Relaxed structures: P6/mmm ZrB2(10-11) on P63mc AlN(10-10)

6 cells of ZrB2(10-11) on 6 of AlN(10-10), with [10-1-2] along [1-210]; the film is strained by +4.7% and +3.8% in the plane and −0.8% along its normal. The learned potential PET-MAD placed the film on the substrate, for up to three pairs of terminations. DFT then relaxed up to 6 Å on each side of the interface, with the rest of the substrate held and the rest of the film rigid, and the same atoms of each slab alone.

The interface (84 Al, 72 B, 84 N and 36 Zr atoms), relaxed in r2SCAN+rVV10:
276
Lattice="9.3047 0 0 0 9.9436 0 0 0 43.2" pbc="T T F"
N 3.1 3.088 6.564
N 6.202 3.088 6.564
N 9.303 3.088 6.564
N 3.1 8.06 6.564
N 6.202 8.06 6.564
N 9.303 8.06 6.564
Al 3.099 4.838 6.76
Al 6.2 4.838 6.76
Al 9.302 4.838 6.76
Al 3.099 9.81 6.76
Al 6.2 9.81 6.76
Al 9.302 9.81 6.76
Al 1.55 2.504 7.33
Al 4.652 2.504 7.33
Al 7.753 2.504 7.33
Al 1.55 7.476 7.33
Al 4.652 7.476 7.33
Al 7.753 7.476 7.33
N 1.548 0.605 7.393
N 4.65 0.605 7.393
N 7.751 0.605 7.393
N 1.548 5.576 7.393
N 4.65 5.576 7.393
N 7.751 5.576 7.393
N 1.55 3.065 9.203
N 4.651 3.065 9.203
N 7.753 3.065 9.203
Al 1.55 4.949 9.239
Al 4.651 4.949 9.239
Al 7.753 4.949 9.239
N 1.55 8.037 9.203
N 4.651 8.037 9.203
N 7.753 8.037 9.203
Al 1.55 9.921 9.239
Al 4.651 9.921 9.239
Al 7.753 9.921 9.239
N 3.1 0.586 10.089
N 6.202 0.586 10.089
N 9.303 0.586 10.089
Al 3.1 2.49 10.085
Al 6.202 2.49 10.085
Al 9.304 2.49 10.085
N 3.1 5.558 10.089
N 6.202 5.558 10.089
N 9.303 5.558 10.089
Al 3.1 7.461 10.085
Al 6.202 7.461 10.085
Al 9.304 7.461 10.085
N 0 3.066 11.884
N 3.102 3.066 11.884
N 6.203 3.066 11.884
Al 0 4.963 11.884
Al 3.102 4.963 11.884
Al 6.203 4.963 11.884
N 0 8.038 11.884
N 3.102 8.038 11.884
N 6.203 8.038 11.884
Al 0 9.935 11.884
Al 3.102 9.935 11.884
Al 6.203 9.935 11.884
N 1.551 0.58 12.779
N 4.652 0.58 12.779
N 7.754 0.58 12.779
Al 1.551 2.478 12.779
Al 4.652 2.478 12.779
Al 7.754 2.478 12.779
N 1.551 5.552 12.779
N 4.652 5.552 12.779
N 7.754 5.552 12.779
Al 1.551 7.449 12.779
Al 4.652 7.449 12.779
Al 7.754 7.449 12.779
N 1.551 3.066 14.57
N 4.652 3.066 14.57
N 7.754 3.066 14.57
Al 1.551 4.963 14.57
Al 4.652 4.963 14.57
Al 7.754 4.963 14.57
N 1.551 8.038 14.57
N 4.652 8.038 14.57
N 7.754 8.038 14.57
Al 1.551 9.935 14.57
Al 4.652 9.935 14.57
Al 7.754 9.935 14.57
N 0 0.58 15.465
N 3.102 0.58 15.465
N 6.203 0.58 15.465
Al 0 2.478 15.465
Al 3.102 2.478 15.465
Al 6.203 2.478 15.465
N 0 5.552 15.465
N 3.102 5.552 15.465
N 6.203 5.552 15.465
Al 0 7.449 15.465
Al 3.102 7.449 15.465
Al 6.203 7.449 15.465
N 0 3.066 17.256
N 3.102 3.066 17.256
N 6.203 3.066 17.256
Al 0 4.963 17.256
Al 3.102 4.963 17.256
Al 6.203 4.963 17.256
N 0 8.038 17.256
N 3.102 8.038 17.256
N 6.203 8.038 17.256
Al 0 9.935 17.256
Al 3.102 9.935 17.256
Al 6.203 9.935 17.256
N 1.551 0.58 18.151
N 4.652 0.58 18.151
N 7.754 0.58 18.151
Al 1.551 2.478 18.151
Al 4.652 2.478 18.151
Al 7.754 2.478 18.151
N 1.551 5.552 18.151
N 4.652 5.552 18.151
N 7.754 5.552 18.151
Al 1.551 7.449 18.151
Al 4.652 7.449 18.151
Al 7.754 7.449 18.151
N 1.519 3.067 19.935
N 4.644 3.062 19.932
N 7.763 3.052 19.943
Al 7.738 4.947 19.949
Al 1.518 4.961 19.945
Al 4.649 4.963 19.949
N 1.53 8.022 19.949
N 4.637 8.027 19.935
N 7.763 8.033 19.945
Al 1.558 9.918 19.931
Al 4.655 9.923 19.948
Al 7.755 9.937 19.965
N 3.096 0.546 20.846
N 0.04 0.587 20.832
Al 3.074 2.438 20.775
Al 6.206 2.456 20.804
N 3.075 5.569 20.789
Al 6.198 7.435 20.802
Al 3.083 7.458 20.847
N 6.19 0.567 20.854
Al 9.3 2.483 20.885
N 6.212 5.539 20.867
N 9.26 5.516 20.902
Al 9.297 7.415 20.863
N 3.022 3.051 22.508
Al 3.048 4.92 22.53
N 6.255 3.068 22.568
N 6.129 8.017 22.559
Al 0.074 9.873 22.581
Al 3.147 0.005 22.684
Al 6.207 4.943 22.695
Al 9.203 4.966 22.73
N 0.014 7.987 22.654
N 3.097 8.047 22.671
Al 6.151 9.922 22.704
N 9.258 3.059 22.757
Al 4.636 2.588 23.338
N 7.832 0.409 23.378
N 4.573 5.42 23.408
N 1.526 5.599 23.447
Al 4.659 7.264 23.44
Al 7.668 2.241 23.505
N 1.593 0.543 23.635
N 4.622 0.694 23.574
Al 1.589 2.475 23.606
Al 7.648 7.686 23.554
Al 1.572 7.538 23.676
N 7.682 5.598 23.842
B 1.61 4.879 24.713
B 1.878 0.267 25.216
B 6.914 5.237 25.335
B 2.174 3.452 25.477
Zr 8.733 0.197 25.608
B 6.92 1.935 25.6
B 6.896 8.399 25.558
Zr 4.338 5.077 25.651
Zr 4.323 8.604 25.818
Zr 4.337 1.773 25.857
Zr 8.926 3.487 25.881
Zr 8.924 6.724 25.861
B 1.472 8.562 25.866
B 6.278 3.521 26.007
B 1.547 1.823 26.084
B 6.268 6.807 26.078
B 6.325 0.167 26.16
B 1.589 5.032 26.303
B 0.441 1.81 27.54
B 5.12 3.522 27.518
B 5.091 6.784 27.48
B 0.453 8.471 27.453
B 5.158 0.172 27.571
B 0.449 5.119 27.621
Zr 2.491 0.16 27.812
Zr 2.497 6.811 27.822
Zr 7.169 1.841 27.942
Zr 2.496 3.438 27.898
Zr 7.147 5.146 27.896
Zr 7.162 8.439 27.926
B 9.158 0.164 28.215
B 4.521 5.14 28.236
B 4.527 8.448 28.246
B 4.542 1.822 28.268
B 9.155 3.464 28.296
B 9.174 6.792 28.258
B 8.045 0.157 29.69
B 3.384 1.809 29.694
B 8.031 3.478 29.714
B 3.378 5.142 29.672
B 8.033 6.792 29.695
B 3.374 8.447 29.671
Zr 0.766 1.807 30.046
Zr 5.396 3.49 30.048
Zr 5.396 6.78 30.041
Zr 0.768 8.457 30.022
Zr 5.399 0.162 30.06
Zr 0.765 5.137 30.054
B 2.791 0.161 30.407
B 7.443 1.819 30.407
B 2.791 3.476 30.407
B 7.443 5.133 30.407
B 2.791 6.79 30.407
B 7.443 8.448 30.407
B 1.639 0.162 31.833
B 6.291 1.819 31.833
B 1.639 3.476 31.833
B 6.291 5.133 31.833
B 1.639 6.791 31.833
B 6.291 8.448 31.833
Zr 8.334 0.163 32.194
Zr 3.681 1.82 32.194
Zr 8.334 3.477 32.194
Zr 3.681 5.134 32.194
Zr 8.334 6.792 32.194
Zr 3.681 8.449 32.194
B 5.706 0.163 32.546
B 1.054 1.82 32.546
B 5.706 3.477 32.546
B 1.054 5.135 32.546
B 5.706 6.792 32.546
B 1.054 8.449 32.546
B 4.561 0.162 33.996
B 9.213 1.82 33.996
B 4.561 3.477 33.996
B 9.213 5.134 33.996
B 4.561 6.791 33.996
B 9.213 8.448 33.996
Zr 1.93 0.162 34.307
Zr 6.582 1.819 34.307
Zr 1.93 3.477 34.307
Zr 6.582 5.134 34.307
Zr 1.93 6.791 34.307
Zr 6.582 8.448 34.307
B 8.622 0.163 34.712
B 3.97 1.82 34.712
B 8.622 3.477 34.712
B 3.97 5.134 34.712
B 8.622 6.792 34.712
B 3.97 8.449 34.712
B 7.437 0.163 36.244
B 2.785 1.821 36.244
B 7.437 3.478 36.244
B 2.785 5.135 36.244
B 7.437 6.792 36.244
B 2.785 8.45 36.244
Zr 4.832 0.163 36.454
Zr 0.179 1.82 36.454
Zr 4.832 3.478 36.454
Zr 0.179 5.135 36.454
Zr 4.832 6.792 36.454
Zr 0.179 8.449 36.454
B 2.158 0.16 36.705
B 6.81 1.817 36.705
B 2.158 3.474 36.705
B 6.81 5.132 36.705
B 2.158 6.789 36.705
B 6.81 8.446 36.705

The strained slab of P6/mmm ZrB2(10-11) alone (72 B and 36 Zr atoms), relaxed in r2SCAN+rVV10:
108
Lattice="9.3047 0 0 0 9.9436 0 0 0 25.6" pbc="T T F"
B 2.272 0 7.227
B 6.925 1.657 7.227
B 2.272 3.314 7.227
B 6.925 4.972 7.227
B 2.272 6.629 7.227
B 6.925 8.286 7.227
Zr 8.85 0 7.434
Zr 4.197 1.657 7.434
Zr 8.85 3.314 7.434
Zr 4.197 4.972 7.434
Zr 8.85 6.629 7.434
Zr 4.197 8.286 7.434
B 6.281 0 7.72
B 1.628 1.657 7.72
B 6.281 3.315 7.72
B 1.629 4.972 7.72
B 6.281 6.629 7.72
B 1.628 8.286 7.72
B 5.066 0 9.181
B 0.414 1.657 9.181
B 5.066 3.315 9.181
B 0.414 4.972 9.181
B 5.066 6.629 9.181
B 0.413 8.286 9.181
Zr 2.452 0 9.617
Zr 7.104 1.657 9.617
Zr 2.452 3.314 9.617
Zr 7.104 4.972 9.617
Zr 2.452 6.629 9.617
Zr 7.104 8.286 9.617
B 9.122 0 9.91
B 4.469 1.657 9.91
B 9.121 3.315 9.91
B 4.469 4.972 9.91
B 9.122 6.629 9.91
B 4.469 8.286 9.91
B 7.988 0 11.374
B 3.336 1.657 11.374
B 7.988 3.314 11.374
B 3.336 4.972 11.374
B 7.988 6.629 11.374
B 3.336 8.286 11.374
Zr 5.343 0 11.727
Zr 0.691 1.657 11.727
Zr 5.343 3.315 11.727
Zr 0.691 4.972 11.727
Zr 5.343 6.629 11.727
Zr 0.691 8.286 11.727
B 2.74 0 12.088
B 7.392 1.657 12.088
B 2.74 3.314 12.088
B 7.392 4.971 12.088
B 2.74 6.629 12.088
B 7.392 8.286 12.088
B 1.588 0 13.515
B 6.24 1.657 13.515
B 1.588 3.314 13.515
B 6.24 4.972 13.515
B 1.588 6.629 13.515
B 6.24 8.286 13.515
Zr 8.283 0.001 13.876
Zr 3.631 1.658 13.876
Zr 8.283 3.315 13.876
Zr 3.631 4.973 13.876
Zr 8.283 6.63 13.876
Zr 3.631 8.287 13.876
B 5.655 0.001 14.228
B 1.003 1.658 14.228
B 5.655 3.316 14.228
B 1.003 4.973 14.228
B 5.655 6.63 14.228
B 1.003 8.287 14.228
B 4.51 0.001 15.678
B 9.163 1.658 15.678
B 4.51 3.315 15.678
B 9.163 4.972 15.678
B 4.51 6.63 15.678
B 9.163 8.287 15.678
Zr 1.879 0 15.989
Zr 6.532 1.658 15.989
Zr 1.879 3.315 15.989
Zr 6.532 4.972 15.989
Zr 1.879 6.63 15.989
Zr 6.532 8.287 15.989
B 8.572 0.001 16.394
B 3.919 1.658 16.394
B 8.572 3.316 16.394
B 3.919 4.973 16.394
B 8.572 6.63 16.394
B 3.919 8.287 16.394
B 7.386 0.002 17.926
B 2.734 1.659 17.926
B 7.386 3.316 17.926
B 2.734 4.973 17.926
B 7.386 6.631 17.926
B 2.734 8.288 17.926
Zr 4.781 0.001 18.135
Zr 0.129 1.659 18.135
Zr 4.781 3.316 18.135
Zr 0.129 4.973 18.135
Zr 4.781 6.63 18.135
Zr 0.129 8.288 18.135
B 6.76 1.655 18.387
B 2.107 3.313 18.387
B 6.76 4.97 18.387
B 2.107 6.627 18.387
B 6.76 8.284 18.387
B 2.107 9.942 18.387
